Relaxed structures from a DFT study of these cases:
- N on Si's site near the interface of pseudomorphic Si0.75Ge0.25 on Si(001)
- N on Si's site with added H near the interface of pseudomorphic Si0.75Ge0.25 on Si(001)

They can include metastable forms and reference structures, such as a clean host or a free molecule. Learned potentials proposed many of the starting structures, and made any amorphous part.

A periodic cell (Ge30HNSi209), relaxed in r2SCAN:
241
Lattice="12.174 0 0 0 12.174 0 0 0 32.9198" pbc="T T T"
Si 7.91 0.608 0.684
Si 11.555 1.865 0.691
Si 3.033 3.043 0.711
Si 6.676 4.296 0.689
Ge 10.339 5.485 0.714
Si 1.828 6.696 0.71
Si 5.47 7.939 0.704
Ge 9.119 9.145 0.709
Ge 0.626 10.32 0.688
Si 4.266 11.576 0.711
Ge 0.01 0.034 2.086
Si 3.657 1.223 2.08
Ge 7.308 2.45 2.083
Si 10.964 3.641 2.108
Si 2.405 4.858 2.064
Si 6.104 6.117 2.055
Si 9.748 7.317 2.12
Si 1.229 8.489 2.109
Si 4.856 9.747 2.087
Si 8.471 10.985 2.086
Ge 4.25 5.496 3.441
Si 7.912 6.708 3.44
Si 1.863 0.609 3.469
Si 5.47 1.796 3.463
Si 9.163 3.027 3.481
Si 0.603 4.274 3.464
Si 11.582 7.894 3.478
Si 3.042 9.135 3.468
Si 6.672 10.351 3.463
Ge 10.308 11.566 3.498
Si 6.091 -0.001 4.843
Si 3.614 7.315 4.846
Si 7.295 8.511 4.796
Si 10.975 9.706 4.833
Si 2.468 10.971 4.828
Si 9.725 1.238 4.898
Ge 1.213 2.431 4.874
Ge 4.872 3.622 4.881
Ge 8.533 4.874 4.859
Si 0.006 6.074 4.862
Si 7.894 0.626 6.229
Si 1.828 6.67 6.232
Ge 5.483 7.869 6.213
Ge 9.139 9.066 6.208
Ge 0.626 10.353 6.228
Si 4.267 11.602 6.207
Si 11.543 1.81 6.278
Si 3.036 3.037 6.29
Si 6.711 4.239 6.27
Si 10.386 5.451 6.259
Si 3.664 1.209 7.628
Si 7.311 2.422 7.628
Si 10.965 3.633 7.647
Si 2.435 4.862 7.634
Si 6.083 6.034 7.636
Si 9.726 7.233 7.627
Si 1.216 8.484 7.592
Ge 4.888 9.77 7.607
Ge 8.543 10.958 7.62
Si 0.011 0.009 7.652
Si 1.85 0.6 9.004
Si 5.487 1.829 8.991
Si 9.135 3.005 9.006
Si 0.623 4.241 9.012
Si 4.268 5.417 9.006
Si 7.909 6.626 8.985
Ge 11.563 7.89 9.009
Ge 3.017 9.12 9.01
Si 6.718 10.331 9.01
Si 10.385 11.547 9.027
Ge 6.125 -0.001 10.389
Si 9.741 1.179 10.374
Si 1.265 2.422 10.368
Si 4.875 3.61 10.401
Si 8.494 4.817 10.363
Si 0.033 6.05 10.393
Ge 3.67 7.245 10.421
Ge 7.32 8.478 10.389
Si 10.964 9.734 10.419
Si 2.4 10.955 10.396
Ge 11.603 1.753 11.747
Ge 10.329 5.475 11.744
Si 7.963 0.591 11.795
Si 3.058 2.996 11.78
Si 6.701 4.226 11.768
Si 1.821 6.637 11.801
Si 5.509 7.845 11.814
Si 9.149 9.125 11.786
Si 0.623 10.304 11.779
Ge 4.249 11.534 11.795
Si 7.333 2.414 13.133
Si 2.468 4.819 13.147
Si 1.255 8.486 13.138
Si 3.613 1.178 13.191
Ge 10.964 3.613 13.169
Si 6.114 6.035 13.175
Si 9.712 7.304 13.152
Ge 4.914 9.671 13.232
Si 8.538 10.931 13.163
Si 0.022 12.094 13.173
Ge 5.495 1.783 14.539
Si 9.107 3.031 14.54
Si 0.667 4.189 14.498
Si 4.28 5.434 14.531
Ge 11.571 7.901 14.521
Si 10.362 11.516 14.518
Si 1.823 0.485 14.57
Si 7.925 6.676 14.552
Si 3.031 9.063 14.577
Si 6.784 10.301 14.609
Ge 9.719 1.173 15.907
Ge 1.241 2.365 15.921
Si 4.901 3.644 15.924
Si 8.534 4.851 15.906
Ge 0.054 5.999 15.893
Si 3.693 7.254 15.912
Si 10.951 9.735 15.926
Si 6.088 12.104 15.943
Si 7.396 8.471 15.998
Si 2.391 10.835 15.99
Si 7.887 0.55 17.314
Si 11.566 1.748 17.302
Si 3.105 2.996 17.283
Si 6.726 4.254 17.284
Si 10.375 5.394 17.265
Si 1.89 6.621 17.279
Si 5.506 7.89 17.286
Si 4.241 11.501 17.285
Si 9.262 9.051 17.399
Si 0.541 10.196 17.393
Si 3.663 1.17 18.643
Si 7.313 2.416 18.645
Si 10.981 3.586 18.632
Si 2.516 4.819 18.632
Si 6.211 6.11 18.653
Si 10.131 7.21 18.734
Si 0.976 8.215 18.736
Si 4.771 9.672 18.657
Si 8.502 10.905 18.679
Si 12.148 12.106 18.674
N 11.782 7.289 19.529
Si 1.814 0.592 19.996
Si 5.479 1.819 20.004
Si 9.126 3.079 20.003
Si 0.65 4.228 19.954
Si 4.337 5.494 19.996
Si 8.096 6.758 20.006
Si 2.876 9.052 20.009
Si 6.629 10.321 20.009
Si 10.283 11.646 20.042
H 11.242 8.833 20.719
Si 12.138 6.224 20.981
Si 6.075 -0.001 21.366
Si 9.706 1.289 21.388
Si 1.218 2.43 21.355
Si 4.877 3.658 21.358
Si 8.514 4.901 21.361
Si 3.665 7.306 21.358
Si 7.327 8.54 21.369
Si 2.4 10.944 21.364
Si 10.863 9.982 21.555
Si 10.391 5.616 22.572
Si 1.726 6.774 22.57
Si 7.886 0.643 22.736
Si 11.556 1.884 22.722
Si 3.031 3.075 22.706
Si 6.689 4.288 22.72
Si 5.485 7.934 22.712
Si 4.236 11.579 22.712
Si 9.06 9.221 22.807
Si 0.599 10.459 22.797
Si 10.973 3.772 24.002
Si 2.359 4.941 23.992
Si 1.19 8.558 24.048
Si 12.165 0.097 24.137
Si 3.637 1.249 24.072
Si 7.29 2.474 24.085
Si 6.072 6.113 24.076
Si 9.735 7.349 24.052
Si 4.862 9.763 24.075
Si 8.472 11.031 24.149
Si 5.459 1.861 25.438
Si 9.144 3.117 25.391
Si 0.596 4.316 25.419
Si 4.204 5.526 25.386
Si 7.911 6.722 25.422
Si 11.552 7.95 25.429
Si 3.024 9.153 25.418
Si 1.828 0.673 25.47
Si 6.653 10.393 25.475
Si 10.334 11.621 25.468
Si 6.055 0.046 26.821
Si 9.735 1.293 26.793
Si 1.209 2.501 26.807
Si 4.828 3.7 26.769
Si 8.51 4.903 26.791
Si 12.161 6.128 26.796
Si 3.634 7.335 26.785
Si 7.299 8.548 26.793
Si 10.947 9.775 26.801
Si 2.423 10.986 26.79
Si 6.668 4.292 28.136
Si 5.468 7.932 28.145
Si 7.902 0.659 28.151
Si 11.56 1.874 28.166
Si 3.034 3.09 28.168
Si 10.336 5.506 28.157
Si 1.816 6.729 28.158
Si 9.121 9.161 28.16
Si 0.603 10.378 28.159
Si 4.235 11.595 28.173
Si 12.17 0.034 29.516
Si 3.632 1.253 29.528
Si 7.277 2.47 29.517
Si 10.946 3.689 29.535
Si 2.427 4.91 29.529
Si 6.069 6.109 29.514
Si 9.726 7.329 29.518
Si 1.214 8.553 29.523
Si 4.864 9.757 29.511
Si 8.515 10.997 29.512
Si 1.815 0.634 30.892
Si 5.463 1.849 30.893
Si 9.11 3.066 30.882
Si 0.608 4.29 30.891
Si 4.252 5.503 30.895
Si 7.895 6.716 30.874
Si 11.558 7.929 30.873
Si 3.05 9.145 30.884
Si 6.688 10.373 30.873
Si 10.345 11.596 30.875
Si 8.488 4.887 32.236
Si 0.013 6.118 32.247
Si 7.272 8.536 32.233
Si 10.948 9.756 32.215
Si 2.467 10.979 32.235
Si 6.08 0.015 32.25
Si 9.732 1.239 32.25
Si 1.21 2.458 32.255
Si 4.849 3.671 32.261
Si 3.646 7.324 32.266

A periodic cell (Ge30HNSi209), relaxed in r2SCAN:
241
Lattice="12.174 0 0 0 12.174 0 0 0 32.9198" pbc="T T T"
Si 7.902 0.597 0.686
Si 11.551 1.852 0.691
Si 3.027 3.029 0.71
Si 6.669 4.283 0.688
Ge 10.332 5.472 0.713
Si 1.817 6.681 0.709
Si 5.457 7.921 0.704
Ge 9.109 9.133 0.712
Ge 0.615 10.308 0.692
Si 4.256 11.562 0.715
Ge 0.007 0.027 2.09
Si 3.655 1.215 2.083
Ge 7.306 2.443 2.085
Si 10.965 3.633 2.107
Si 2.404 4.85 2.064
Si 6.101 6.108 2.056
Si 9.747 7.309 2.119
Si 1.226 8.481 2.109
Si 4.852 9.737 2.088
Si 8.468 10.979 2.088
Ge 4.248 5.498 3.443
Si 7.909 6.711 3.44
Si 1.862 0.611 3.471
Si 5.468 1.798 3.465
Si 9.162 3.03 3.48
Si 0.602 4.275 3.464
Si 11.579 7.896 3.479
Si 3.037 9.136 3.47
Si 6.668 10.354 3.463
Ge 10.304 11.569 3.5
Si 6.093 0.006 4.845
Si 3.619 7.323 4.848
Si 7.301 8.521 4.795
Si 10.979 9.713 4.834
Si 2.471 10.977 4.832
Si 9.727 1.247 4.899
Ge 1.217 2.437 4.875
Ge 4.875 3.629 4.882
Ge 8.538 4.882 4.857
Si 0.011 6.081 4.861
Si 7.895 0.645 6.23
Si 1.831 6.686 6.233
Ge 5.489 7.894 6.213
Ge 9.143 9.086 6.209
Ge 0.627 10.37 6.232
Si 4.269 11.619 6.211
Si 11.546 1.826 6.278
Si 3.04 3.053 6.292
Si 6.715 4.258 6.268
Si 10.391 5.468 6.256
Si 3.671 1.231 7.632
Si 7.318 2.447 7.628
Si 10.974 3.655 7.644
Si 2.445 4.883 7.634
Si 6.097 6.063 7.63
Si 9.739 7.256 7.624
Si 1.225 8.505 7.594
Ge 4.899 9.795 7.614
Ge 8.555 10.984 7.622
Si 0.016 0.032 7.656
Si 1.853 0.633 9.008
Si 5.495 1.864 8.993
Si 9.145 3.035 9.003
Si 0.629 4.27 9.01
Si 4.282 5.458 8.996
Si 7.924 6.658 8.98
Ge 11.572 7.921 9.011
Ge 3.025 9.15 9.014
Si 6.732 10.369 9.016
Si 10.392 11.582 9.036
Ge 6.149 0.045 10.396
Si 9.752 1.222 10.384
Si 1.271 2.46 10.374
Si 4.894 3.663 10.389
Si 8.517 4.853 10.358
Si 0.049 6.083 10.394
Ge 3.685 7.278 10.424
Ge 7.343 8.513 10.384
Si 10.977 9.769 10.421
Si 2.41 10.991 10.396
Ge 10.346 5.519 11.747
Si 7.981 0.649 11.82
Ge 11.609 1.806 11.765
Si 3.07 3.076 11.76
Si 6.726 4.266 11.757
Si 1.832 6.681 11.804
Si 5.535 7.881 11.804
Si 9.163 9.168 11.792
Si 0.632 10.35 11.782
Ge 4.263 11.584 11.784
Si 3.649 1.267 13.14
Si 1.269 8.533 13.138
Si 7.362 2.489 13.163
Ge 10.983 3.675 13.195
Si 2.471 4.875 13.166
Si 6.145 6.068 13.161
Si 9.734 7.348 13.156
Ge 4.939 9.714 13.206
Si 8.562 10.979 13.172
Si 0.036 12.142 13.178
Si 1.869 0.604 14.501
Ge 5.505 1.846 14.535
Si 0.665 4.277 14.549
Si 4.313 5.48 14.511
Ge 11.585 7.955 14.532
Si 3.063 9.118 14.548
Si 10.381 11.555 14.543
Si 9.135 3.12 14.59
Si 7.949 6.713 14.55
Si 6.794 10.349 14.599
Ge 9.742 1.232 15.918
Ge 1.25 2.423 15.925
Si 4.894 3.695 15.931
Si 3.724 7.297 15.876
Si 2.481 10.977 15.865
Si 6.113 12.164 15.926
Si 8.569 4.952 15.985
Ge 0.061 6.098 15.967
Si 7.408 8.508 15.974
Si 10.996 9.778 15.959
Si 0.694 10.374 17.241
Si 7.902 0.602 17.306
Si 11.576 1.817 17.324
Si 3.083 3.078 17.311
Si 6.721 4.286 17.293
Si 1.94 6.753 17.276
Si 5.524 7.929 17.267
Si 4.277 11.572 17.265
Si 10.395 5.546 17.416
Si 9.242 9.101 17.397
Si 3.659 1.224 18.638
Si 7.299 2.437 18.648
Si 2.434 4.914 18.648
Si 6.09 6.102 18.646
Si 1.318 8.573 18.562
Si 4.912 9.757 18.627
Si 0.021 12.142 18.64
Si 10.948 3.64 18.664
Si 8.532 10.952 18.654
Si 9.826 7.331 18.933
H 11.978 8.05 19.694
Si 3.073 9.174 19.942
Si 1.81 0.659 19.997
Si 5.471 1.826 20.01
Si 9.132 2.982 20.018
Si 0.546 4.402 19.994
Si 4.254 5.501 20.015
Si 6.713 10.341 20.008
Si 10.392 11.416 19.993
Si 7.886 6.668 20.067
N 11.116 7.761 20.339
Si 1.167 2.516 21.344
Si 11.926 6.269 21.302
Si 3.593 7.342 21.336
Si 10.872 9.446 21.301
Si 2.407 10.963 21.33
Si 9.747 1.113 21.355
Si 4.834 3.653 21.362
Si 8.467 4.804 21.389
Si 7.232 8.499 21.392
Si 6.066 12.16 21.361
Si 1.699 6.759 22.628
Si 0.551 10.242 22.622
Si 7.895 0.581 22.719
Si 11.542 1.812 22.701
Si 2.998 3.056 22.71
Si 6.641 4.233 22.744
Si 10.262 5.469 22.741
Si 5.4 7.905 22.737
Si 9.062 9.071 22.744
Si 4.221 11.562 22.712
Si 2.344 4.905 24.01
Si 12.129 12.111 24.005
Si 3.612 1.218 24.065
Si 7.274 2.407 24.084
Si 10.925 3.633 24.07
Si 6.037 6.079 24.085
Si 9.673 7.274 24.126
Si 1.183 8.521 24.087
Si 4.828 9.743 24.087
Si 8.498 10.936 24.082
Si 1.779 0.569 25.396
Si 5.438 1.81 25.435
Si 9.096 3.034 25.438
Si 0.571 4.258 25.423
Si 4.183 5.484 25.405
Si 11.526 7.901 25.444
Si 3.009 9.129 25.446
Si 6.664 10.333 25.441
Si 10.327 11.551 25.427
Si 7.85 6.676 25.472
Si 9.717 1.207 26.793
Si 1.181 2.412 26.765
Si 4.817 3.651 26.771
Si 8.481 4.849 26.812
Si 12.139 6.075 26.802
Si 3.615 7.298 26.797
Si 7.266 8.516 26.816
Si 10.928 9.732 26.803
Si 2.401 10.954 26.799
Si 6.054 12.163 26.799
Si 3.007 3.025 28.14
Si 7.884 0.601 28.154
Si 11.541 1.823 28.154
Si 6.643 4.248 28.154
Si 10.313 5.466 28.164
Si 1.795 6.688 28.161
Si 5.44 7.901 28.164
Si 9.101 9.127 28.166
Si 0.582 10.342 28.163
Si 4.229 11.557 28.162
Si 12.156 -0.001 29.52
Si 3.628 1.215 29.522
Si 7.269 2.425 29.519
Si 10.934 3.645 29.528
Si 2.41 4.856 29.511
Si 6.053 6.075 29.522
Si 9.711 7.296 29.521
Si 1.197 8.518 29.524
Si 4.843 9.729 29.52
Si 8.498 10.957 29.526
Si 1.808 0.605 30.888
Si 5.452 1.819 30.895
Si 9.1 3.035 30.881
Si 0.595 4.257 30.885
Si 4.231 5.468 30.889
Si 7.88 6.69 30.878
Si 11.542 7.903 30.876
Si 3.029 9.119 30.889
Si 6.669 10.344 30.883
Si 10.331 11.571 30.881
Si 8.482 4.862 32.234
Si 0.005 6.093 32.243
Si 7.26 8.512 32.239
Si 10.939 9.735 32.219
Si 2.456 10.958 32.239
Si 9.726 1.218 32.255
Si 1.206 2.434 32.252
Si 4.843 3.648 32.26
Si 3.633 7.296 32.262
Si 6.07 12.167 32.256

A periodic cell (Ge30HNSi209), relaxed in r2SCAN:
241
Lattice="12.174 0 0 0 12.174 0 0 0 32.9198" pbc="T T T"
Si 7.911 0.608 0.684
Si 11.555 1.865 0.691
Si 3.034 3.042 0.71
Si 6.677 4.295 0.688
Ge 10.34 5.485 0.714
Si 1.828 6.695 0.709
Si 5.47 7.938 0.704
Ge 9.119 9.144 0.709
Ge 0.626 10.319 0.688
Si 4.266 11.575 0.711
Ge 0.01 0.033 2.086
Si 3.657 1.222 2.08
Ge 7.308 2.45 2.083
Si 10.964 3.641 2.107
Si 2.405 4.858 2.063
Si 6.104 6.116 2.055
Si 9.748 7.317 2.119
Si 1.228 8.489 2.108
Si 4.856 9.747 2.087
Si 8.471 10.985 2.086
Ge 4.25 5.497 3.441
Si 7.911 6.709 3.44
Si 1.863 0.61 3.469
Si 5.47 1.797 3.463
Si 9.162 3.029 3.481
Si 0.603 4.275 3.463
Si 11.581 7.895 3.478
Si 3.041 9.136 3.468
Si 6.672 10.353 3.463
Ge 10.308 11.567 3.497
Si 6.09 0.001 4.843
Si 3.613 7.317 4.845
Si 7.295 8.513 4.795
Si 10.974 9.707 4.833
Si 2.467 10.972 4.828
Si 9.724 1.24 4.898
Ge 1.212 2.432 4.873
Ge 4.871 3.624 4.88
Ge 8.533 4.875 4.858
Si 0.005 6.075 4.862
Si 7.893 0.629 6.229
Si 1.827 6.673 6.232
Ge 5.482 7.873 6.213
Ge 9.138 9.069 6.207
Ge 0.624 10.356 6.228
Si 4.266 11.605 6.207
Si 11.541 1.814 6.278
Si 3.035 3.039 6.29
Si 6.71 4.242 6.269
Si 10.385 5.454 6.258
Si 3.663 1.212 7.628
Si 7.309 2.425 7.628
Si 10.963 3.637 7.647
Si 2.434 4.865 7.633
Si 6.082 6.038 7.635
Si 9.725 7.236 7.626
Si 1.215 8.487 7.591
Ge 4.887 9.774 7.607
Ge 8.542 10.961 7.62
Si 0.009 0.012 7.652
Si 1.847 0.605 9.003
Si 5.486 1.833 8.991
Si 9.132 3.01 9.007
Si 0.621 4.245 9.011
Si 4.267 5.422 9.005
Si 7.908 6.631 8.984
Ge 11.562 7.895 9.009
Ge 3.015 9.124 9.009
Si 6.717 10.336 9.011
Si 10.383 11.552 9.027
Ge 6.125 0.005 10.39
Si 9.739 1.184 10.373
Si 1.263 2.427 10.369
Si 4.874 3.616 10.399
Si 8.491 4.823 10.364
Si 0.032 6.054 10.393
Ge 3.669 7.249 10.421
Ge 7.319 8.483 10.388
Si 10.962 9.739 10.418
Si 2.397 10.96 10.394
Ge 11.6 1.759 11.747
Ge 10.327 5.481 11.743
Si 7.962 0.6 11.798
Si 3.057 3.004 11.778
Si 6.697 4.232 11.77
Si 1.819 6.642 11.8
Si 5.507 7.85 11.813
Si 9.146 9.132 11.786
Si 0.62 10.311 11.778
Ge 4.245 11.541 11.792
Si 7.333 2.425 13.138
Si 2.467 4.826 13.147
Si 1.253 8.492 13.135
Si 3.614 1.188 13.186
Ge 10.961 3.619 13.169
Si 6.108 6.041 13.178
Si 9.708 7.309 13.15
Ge 4.909 9.677 13.228
Si 8.536 10.938 13.164
Si 0.02 12.1 13.172
Ge 5.494 1.791 14.539
Si 9.108 3.043 14.547
Si 0.666 4.193 14.497
Si 4.272 5.444 14.538
Ge 11.567 7.91 14.517
Si 10.359 11.524 14.519
Si 1.823 0.499 14.563
Si 7.922 6.682 14.551
Si 3.027 9.071 14.575
Si 6.775 10.313 14.603
Ge 9.717 1.181 15.911
Ge 1.239 2.371 15.923
Si 4.9 3.651 15.924
Si 8.534 4.866 15.917
Ge 0.049 6.006 15.886
Si 3.679 7.265 15.922
Si 10.949 9.74 15.925
Si 6.088 12.114 15.944
Si 7.378 8.48 15.985
Si 2.399 10.853 15.978
Si 7.887 0.555 17.318
Si 11.566 1.751 17.305
Si 3.105 2.999 17.284
Si 6.723 4.257 17.288
Si 10.388 5.4 17.276
Si 1.872 6.617 17.288
Si 5.499 7.896 17.288
Si 4.243 11.511 17.286
Si 9.237 9.073 17.379
Si 0.548 10.229 17.374
Si 3.662 1.175 18.648
Si 7.311 2.419 18.648
Si 10.972 3.584 18.636
Si 2.515 4.819 18.636
Si 6.192 6.109 18.652
Si 10.033 7.222 18.706
Si 1.045 8.282 18.707
Si 4.787 9.685 18.657
Si 8.512 10.917 18.686
Si 12.141 12.113 18.683
N 11.723 7.464 19.661
Si 0.642 4.238 19.945
Si 1.812 0.598 19.999
Si 5.479 1.819 20.008
Si 9.125 3.065 20.01
Si 4.329 5.493 20.003
Si 8.061 6.75 20.017
Si 2.907 9.073 20.019
Si 6.641 10.323 20.012
Si 10.306 11.59 20.068
H 11.431 8.329 20.304
Si 12.151 6.181 21.075
Si 9.716 1.26 21.377
Si 1.212 2.44 21.358
Si 4.876 3.656 21.362
Si 8.515 4.892 21.361
Si 3.667 7.308 21.362
Si 7.331 8.543 21.38
Si 10.914 9.833 21.445
Si 2.393 10.951 21.376
Si 6.078 12.172 21.37
Si 10.376 5.593 22.604
Si 1.748 6.769 22.603
Si 7.897 0.631 22.734
Si 11.553 1.867 22.721
Si 3.031 3.072 22.709
Si 6.69 4.284 22.725
Si 5.488 7.935 22.718
Si 4.237 11.577 22.713
Si 9.113 9.218 22.763
Si 0.559 10.427 22.754
Si 10.972 3.748 24.015
Si 2.37 4.929 24.01
Si 1.191 8.566 24.049
Si 12.17 0.068 24.116
Si 3.637 1.244 24.075
Si 7.295 2.463 24.083
Si 6.075 6.111 24.079
Si 9.731 7.353 24.052
Si 4.863 9.763 24.08
Si 8.487 11.004 24.127
Si 5.462 1.856 25.436
Si 9.141 3.106 25.4
Si 0.596 4.308 25.425
Si 4.213 5.521 25.396
Si 7.914 6.721 25.424
Si 11.554 7.945 25.426
Si 3.023 9.152 25.42
Si 1.822 0.663 25.462
Si 6.664 10.388 25.466
Si 10.337 11.611 25.455
Si 6.059 0.039 26.817
Si 9.737 1.278 26.79
Si 1.211 2.49 26.806
Si 4.834 3.692 26.773
Si 8.511 4.9 26.792
Si 12.161 6.125 26.796
Si 3.635 7.334 26.787
Si 7.299 8.546 26.793
Si 10.949 9.77 26.797
Si 2.424 10.984 26.791
Si 6.671 4.288 28.14
Si 5.469 7.93 28.146
Si 7.903 0.652 28.15
Si 11.56 1.867 28.164
Si 3.035 3.085 28.167
Si 10.336 5.502 28.158
Si 1.817 6.725 28.158
Si 9.123 9.158 28.158
Si 0.603 10.374 28.157
Si 4.238 11.593 28.171
Si 12.17 0.029 29.516
Si 3.634 1.249 29.528
Si 7.281 2.465 29.517
Si 10.947 3.683 29.533
Si 2.429 4.905 29.528
Si 6.069 6.107 29.515
Si 9.726 7.326 29.518
Si 1.214 8.55 29.522
Si 4.865 9.756 29.511
Si 8.516 10.992 29.512
Si 1.816 0.631 30.891
Si 5.464 1.846 30.893
Si 9.112 3.063 30.882
Si 0.609 4.286 30.89
Si 4.253 5.501 30.896
Si 7.896 6.714 30.874
Si 11.558 7.927 30.873
Si 3.05 9.143 30.883
Si 6.688 10.371 30.874
Si 10.345 11.594 30.875
Si 8.489 4.884 32.235
Si 0.013 6.116 32.245
Si 7.272 8.534 32.233
Si 10.948 9.754 32.215
Si 2.467 10.977 32.235
Si 6.08 0.013 32.251
Si 9.733 1.237 32.251
Si 1.21 2.456 32.255
Si 4.85 3.669 32.26
Si 3.647 7.322 32.266
